Relaxed crystal structures

LiOsO4 (Cmmm), relaxed in r2SCAN:
{"group": "Cmmm", "cell": {"a": 6.47, "b": 6.639, "c": 3.009}, "sites": [["Li", "2a", 0, 0, 0], ["Os", "2c", 0.5, 0, 0.5], ["O", "4h", 0.2265, 0, 0.5], ["O", "4i", 0, 0.3141, 0]]}

LiIrO4 (Cmmm), relaxed in r2SCAN:
{"group": "Cmmm", "cell": {"a": 6.479, "b": 6.462, "c": 3.064}, "sites": [["Li", "2a", 0, 0, 0], ["Ir", "2c", 0.5, 0, 0.5], ["O", "4h", 0.2285, 0, 0.5], ["O", "4i", 0, 0.3079, 0]]}

HgOsO4 (Cmmm), relaxed in r2SCAN:
{"group": "Cmmm", "cell": {"a": 7.648, "b": 6.553, "c": 3.225}, "sites": [["Hg", "2a", 0, 0, 0], ["Os", "2c", 0.5, 0, 0.5], ["O", "4h", 0.2709, 0, 0.5], ["O", "4i", 0, 0.3145, 0]]}

ZnOsO4 (Cmmm), relaxed in r2SCAN:
{"group": "Cmmm", "cell": {"a": 6.403, "b": 6.402, "c": 3.151}, "sites": [["Zn", "2a", 0, 0, 0], ["Os", "2c", 0.5, 0, 0.5], ["O", "4h", 0.2202, 0, 0.5], ["O", "4i", 0, 0.3096, 0]]}

CuOsO4 (Cmmm), relaxed in r2SCAN:
{"group": "Cmmm", "cell": {"a": 6.323, "b": 6.26, "c": 3.143}, "sites": [["Cu", "2a", 0, 0, 0], ["Os", "2c", 0.5, 0, 0.5], ["O", "4h", 0.2159, 0, 0.5], ["O", "4i", 0, 0.3059, 0]]}

CuOsO4 (Cmmm), relaxed in HSE06:
{"group": "Cmmm", "cell": {"a": 6.465, "b": 6.222, "c": 3.151}, "sites": [["Cu", "2a", 0, 0, 0], ["Os", "2c", 0.5, 0, 0.5], ["O", "4h", 0.2273, 0, 0.5], ["O", "4i", 0, 0.3054, 0]]}

CdOsO4 (Cmmm), relaxed in r2SCAN:
{"group": "Cmmm", "cell": {"a": 6.855, "b": 6.808, "c": 3.202}, "sites": [["Cd", "2a", 0, 0, 0], ["Os", "2c", 0.5, 0, 0.5], ["O", "4h", 0.2397, 0, 0.5], ["O", "4i", 0, 0.323, 0]]}

PdOsO4 (Cmmm), relaxed in r2SCAN:
{"group": "Cmmm", "cell": {"a": 6.372, "b": 6.414, "c": 3.205}, "sites": [["Pd", "2a", 0, 0, 0], ["Os", "2c", 0.5, 0, 0.5], ["O", "4h", 0.2118, 0, 0.5], ["O", "4i", 0, 0.3141, 0]]}

CuOsO4 (I41md), relaxed in r2SCAN:
{"group": "I4_1md", "cell": {"a": 6.302, "c": 6.25}, "sites": [["Cu", "4a", 0, 0, 0], ["Os", "4a", 0, 0, 0.4781], ["O", "8b", 0, 0.2015, 0.2545], ["O", "8b", 0, 0.1992, 0.7133]]}

CuOsO4 (P2/c), relaxed in r2SCAN:
{"group": "P2/c", "cell": {"a": 4.535, "b": 5.586, "c": 4.965, "beta": 92.43}, "sites": [["Cu", "2e", 0, 0.1637, 0.25], ["Os", "2f", 0.5, 0.6665, 0.25], ["O", "4g", 0.2375, 0.1269, 0.5967], ["O", "4g", 0.2796, 0.3906, 0.0672]]}
